Relaxed structures from a DFT study of the reaction H* + H* → H2(g) (recombinative desorption) at two neighbouring top atoms (Ga-H and Ga-H) on H-covered GaN(0001), strained by −3.0% in its plane

They can include metastable forms and reference structures, such as a clean host or a free molecule. Learned potentials proposed many of the starting structures, and made any amorphous part.

A slab (B3F9Ga48H18N48), relaxed in r2SCAN+rVV10 with the first 45 atoms held:
126
Lattice="10.675 0 0 -5.3375 9.2448 0 0 0 25" pbc="T T F"
F 2.981 1.156 6
F 8.184 2.003 6
F -0.489 3.004 6
F -2.357 4.237 6
F 2.846 5.085 6
F 4.848 6.086 6
F 2.981 7.319 6
F -2.491 8.167 6
F -0.489 9.167 6
B 3.558 0 6.457
B -1.779 3.082 6.457
B 3.558 6.163 6.457
H 8.896 0 6.987
H 0.89 1.541 6.987
H 6.227 1.541 6.987
H 3.558 3.082 6.987
H 0.89 4.622 6.987
H 6.227 4.622 6.987
H -1.779 6.163 6.987
H -4.448 7.704 6.987
H 0.89 7.704 6.987
N 3.558 0 7.997
N 8.896 0 7.997
N 0.89 1.541 7.997
N 6.227 1.541 7.997
N -1.779 3.082 7.997
N 3.558 3.082 7.997
N 0.89 4.622 7.997
N 6.227 4.622 7.997
N -1.779 6.163 7.997
N 3.558 6.163 7.997
N -4.448 7.704 7.997
N 0.89 7.704 7.997
Ga 1.779 0 8.648
Ga 7.117 0 8.648
Ga -0.89 1.541 8.648
Ga 4.448 1.541 8.648
Ga 1.779 3.082 8.648
Ga 7.117 3.082 8.648
Ga -0.89 4.622 8.648
Ga 4.448 4.622 8.648
Ga -3.558 6.163 8.648
Ga 1.779 6.163 8.648
Ga -0.89 7.704 8.648
Ga 4.448 7.704 8.648
N 1.775 -0.001 10.589
N 7.117 0 10.574
N -0.888 1.538 10.589
N 4.449 1.543 10.589
N 1.779 3.081 10.575
N 7.114 3.081 10.589
N -0.888 4.625 10.589
N 4.45 4.62 10.589
N -3.558 6.163 10.574
N 1.776 6.162 10.589
N -0.888 7.702 10.589
N 4.449 7.706 10.59
Ga 3.558 0 11.275
Ga 8.894 0 11.276
Ga 0.891 1.542 11.275
Ga 6.228 1.539 11.275
Ga -1.779 3.082 11.276
Ga 3.556 3.081 11.275
Ga 0.89 4.62 11.275
Ga 6.228 4.624 11.275
Ga -1.781 6.164 11.275
Ga 3.558 6.163 11.276
Ga -4.447 7.701 11.275
Ga 0.891 7.705 11.274
N 3.559 0 13.236
N 8.886 0.001 13.206
N 0.895 1.549 13.206
N 6.232 1.533 13.206
N -1.779 3.082 13.236
N 3.548 3.081 13.207
N 0.894 4.614 13.206
N 6.231 4.631 13.206
N -1.789 6.164 13.206
N 3.558 6.163 13.235
N -4.444 7.695 13.206
N 0.895 7.712 13.205
Ga 1.754 -0.001 13.89
Ga 7.117 0 13.942
Ga -0.876 1.519 13.89
Ga 4.461 1.563 13.889
Ga 1.779 3.081 13.943
Ga 7.091 3.082 13.89
Ga -0.877 4.645 13.891
Ga 4.461 4.6 13.891
Ga -3.559 6.163 13.942
Ga 1.753 6.163 13.891
Ga -0.876 7.682 13.89
Ga 4.46 7.726 13.89
N 1.74 0 15.846
N 7.117 0.001 15.848
N -0.869 1.507 15.846
N 4.468 1.575 15.845
N 1.779 3.082 15.848
N 7.078 3.081 15.846
N 4.468 4.589 15.846
N -0.87 4.657 15.847
N -3.559 6.164 15.848
N 1.74 6.164 15.846
N -0.87 7.671 15.845
N 4.467 7.738 15.847
Ga 3.558 0.001 16.164
Ga -1.778 3.081 16.163
Ga 3.559 6.163 16.164
Ga 8.872 0 16.648
Ga 6.238 1.521 16.647
Ga 0.902 1.562 16.647
Ga 3.535 3.081 16.648
Ga 0.901 4.603 16.647
Ga 6.239 4.643 16.646
Ga -1.803 6.164 16.647
Ga -4.436 7.684 16.647
Ga 0.901 7.726 16.647
H 8.896 0.002 18.194
H 0.887 1.539 18.193
H 6.224 1.542 18.193
H 3.561 3.081 18.193
H 0.884 4.624 18.193
H 6.228 4.622 18.192
H -1.781 6.161 18.193
H 0.89 7.704 18.193
H 6.224 7.703 18.193

A slab (B3F9Ga48H16N48), relaxed in r2SCAN+rVV10 with the first 45 atoms held:
124
Lattice="10.675 0 0 -5.3375 9.2448 0 0 0 25" pbc="T T F"
F 2.981 1.156 6
F 8.184 2.003 6
F -0.489 3.004 6
F -2.357 4.237 6
F 2.846 5.085 6
F 4.848 6.086 6
F 2.981 7.319 6
F -2.491 8.167 6
F -0.489 9.167 6
B 3.558 0 6.457
B -1.779 3.082 6.457
B 3.558 6.163 6.457
H 8.896 0 6.987
H 0.89 1.541 6.987
H 6.227 1.541 6.987
H 3.558 3.082 6.987
H 0.89 4.622 6.987
H 6.227 4.622 6.987
H -1.779 6.163 6.987
H -4.448 7.704 6.987
H 0.89 7.704 6.987
N 3.558 0 7.997
N 8.896 0 7.997
N 0.89 1.541 7.997
N 6.227 1.541 7.997
N -1.779 3.082 7.997
N 3.558 3.082 7.997
N 0.89 4.622 7.997
N 6.227 4.622 7.997
N -1.779 6.163 7.997
N 3.558 6.163 7.997
N -4.448 7.704 7.997
N 0.89 7.704 7.997
Ga 1.779 0 8.648
Ga 7.117 0 8.648
Ga -0.89 1.541 8.648
Ga 4.448 1.541 8.648
Ga 1.779 3.082 8.648
Ga 7.117 3.082 8.648
Ga -0.89 4.622 8.648
Ga 4.448 4.622 8.648
Ga -3.558 6.163 8.648
Ga 1.779 6.163 8.648
Ga -0.89 7.704 8.648
Ga 4.448 7.704 8.648
N 7.122 0.001 10.578
N 4.454 1.541 10.585
N 9.782 1.537 10.588
N 1.778 3.083 10.573
N 7.115 3.085 10.596
N -0.9 4.624 10.586
N 4.454 4.624 10.588
N 1.783 6.173 10.586
N 7.113 6.159 10.578
N -0.885 7.696 10.587
N 4.445 7.707 10.596
N -3.562 9.239 10.585
Ga 0.882 4.635 11.247
Ga 8.897 0.002 11.293
Ga 0.885 1.537 11.259
Ga 6.234 1.54 11.276
Ga -1.777 3.077 11.287
Ga 3.564 3.084 11.259
Ga 6.225 4.622 11.293
Ga -1.786 6.165 11.28
Ga 3.562 6.159 11.287
Ga 0.891 7.711 11.28
Ga 6.224 7.697 11.276
Ga -1.777 9.241 11.265
N 8.899 0.006 13.236
N 0.892 1.54 13.185
N 6.243 1.534 13.205
N 3.558 3.08 13.185
N 6.22 4.622 13.236
N 0.873 4.651 13.162
N -1.8 6.17 13.214
N 0.894 7.725 13.214
N 6.225 7.687 13.205
N -1.776 9.239 13.216
N -1.768 3.069 13.258
N 3.564 6.148 13.258
Ga 1.764 3.108 13.837
Ga -0.849 1.516 13.937
Ga 4.462 1.553 13.865
Ga 7.099 3.077 13.908
Ga 4.449 4.576 13.937
Ga -0.882 4.651 13.887
Ga 1.75 6.171 13.887
Ga -0.88 7.688 13.903
Ga 4.461 7.717 13.908
Ga -3.577 9.238 13.866
Ga 7.123 0.007 13.958
Ga 7.108 6.161 13.958
N 1.729 3.168 15.709
N 4.483 1.559 15.808
N -0.892 4.673 15.837
N 1.736 6.191 15.837
N -3.592 9.224 15.807
N 7.14 0.016 15.867
N 7.101 3.078 15.865
N 7.091 6.151 15.867
N -0.875 7.678 15.862
N 4.459 7.715 15.865
N -0.791 1.51 15.953
N 4.425 4.522 15.952
Ga 3.553 0.008 16.213
Ga -1.751 3.077 16.191
Ga 3.548 6.138 16.191
Ga 6.237 1.529 16.646
Ga 1.077 1.608 16.639
Ga 3.407 2.954 16.634
Ga 0.882 4.635 16.604
Ga 6.233 7.69 16.645
Ga 6.235 4.62 16.681
Ga -1.818 6.169 16.651
Ga 0.904 7.741 16.652
Ga 3.557 9.237 16.681
H 6.175 1.557 18.192
H 0.884 4.632 18.151
H 6.261 4.601 18.229
H -1.787 6.161 18.198
H 0.896 7.709 18.198
H -4.436 7.756 18.192
H 3.56 9.204 18.229

A slab (B3F9Ga48H16N48), relaxed in r2SCAN+rVV10 with the first 45 atoms held:
124
Lattice="10.675 0 0 -5.3375 9.2448 0 0 0 25" pbc="T T F"
F 2.981 1.156 6
F 8.184 2.003 6
F -0.489 3.004 6
F -2.357 4.237 6
F 2.846 5.085 6
F 4.848 6.086 6
F 2.981 7.319 6
F -2.491 8.167 6
F -0.489 9.167 6
B 3.558 0 6.457
B -1.779 3.082 6.457
B 3.558 6.163 6.457
H 8.896 0 6.987
H 0.89 1.541 6.987
H 6.227 1.541 6.987
H 3.558 3.082 6.987
H 0.89 4.622 6.987
H 6.227 4.622 6.987
H -1.779 6.163 6.987
H -4.448 7.704 6.987
H 0.89 7.704 6.987
N 3.558 0 7.997
N 8.896 0 7.997
N 0.89 1.541 7.997
N 6.227 1.541 7.997
N -1.779 3.082 7.997
N 3.558 3.082 7.997
N 0.89 4.622 7.997
N 6.227 4.622 7.997
N -1.779 6.163 7.997
N 3.558 6.163 7.997
N -4.448 7.704 7.997
N 0.89 7.704 7.997
Ga 1.779 0 8.648
Ga 7.117 0 8.648
Ga -0.89 1.541 8.648
Ga 4.448 1.541 8.648
Ga 1.779 3.082 8.648
Ga 7.117 3.082 8.648
Ga -0.89 4.622 8.648
Ga 4.448 4.622 8.648
Ga -3.558 6.163 8.648
Ga 1.779 6.163 8.648
Ga -0.89 7.704 8.648
Ga 4.448 7.704 8.648
N 7.118 0 10.576
N 4.451 1.543 10.588
N 9.785 1.537 10.589
N 1.779 3.082 10.574
N 7.114 3.083 10.591
N -0.893 4.625 10.588
N 4.451 4.621 10.589
N 1.778 6.167 10.588
N 7.116 6.162 10.576
N -0.887 7.699 10.589
N 4.448 7.707 10.591
N -3.562 9.242 10.588
Ga 8.894 0 11.281
Ga 0.889 1.541 11.269
Ga 6.23 1.539 11.275
Ga -1.779 3.08 11.28
Ga 3.559 3.083 11.269
Ga 0.887 4.626 11.265
Ga 6.228 4.624 11.281
Ga -1.783 6.164 11.278
Ga 3.559 6.162 11.28
Ga 0.891 7.707 11.278
Ga 6.227 7.7 11.276
Ga -1.778 9.243 11.271
N 8.89 0 13.216
N 0.893 1.545 13.199
N 6.237 1.533 13.206
N -1.775 3.078 13.243
N 3.552 3.081 13.199
N 0.887 4.628 13.191
N 6.23 4.628 13.216
N -1.793 6.166 13.21
N 3.559 6.158 13.243
N 0.894 7.717 13.21
N 6.229 7.692 13.207
N -1.778 9.243 13.229
Ga 7.119 0.002 13.95
Ga -0.869 1.517 13.904
Ga 4.462 1.559 13.881
Ga 1.773 3.092 13.903
Ga 7.094 3.08 13.898
Ga -0.879 4.647 13.891
Ga 4.458 4.593 13.904
Ga 1.752 6.166 13.891
Ga 7.114 6.162 13.95
Ga -0.878 7.684 13.896
Ga 4.46 7.722 13.898
Ga -3.581 9.242 13.881
N 4.476 1.566 15.835
N 1.76 3.116 15.801
N -0.877 4.663 15.845
N 1.738 6.172 15.845
N -3.594 9.233 15.835
N 7.125 0.005 15.857
N -0.849 1.504 15.879
N 7.088 3.08 15.854
N 4.459 4.568 15.879
N 7.109 6.159 15.857
N -0.871 7.672 15.854
N 4.464 7.728 15.854
Ga 3.558 0.002 16.185
Ga -1.767 3.08 16.176
Ga 3.554 6.152 16.176
Ga 6.242 1.524 16.649
Ga 0.893 4.616 16.639
Ga -1.808 6.165 16.649
Ga 0.902 7.73 16.649
Ga 6.234 7.683 16.649
Ga 0.958 1.575 16.652
Ga 3.495 3.039 16.653
Ga 6.24 4.633 16.66
Ga 3.542 9.239 16.66
H 6.216 1.548 18.195
H 0.88 4.637 18.185
H 6.24 4.612 18.207
H -1.782 6.162 18.195
H -4.449 7.719 18.195
H 0.892 7.705 18.195
H 3.561 9.228 18.207
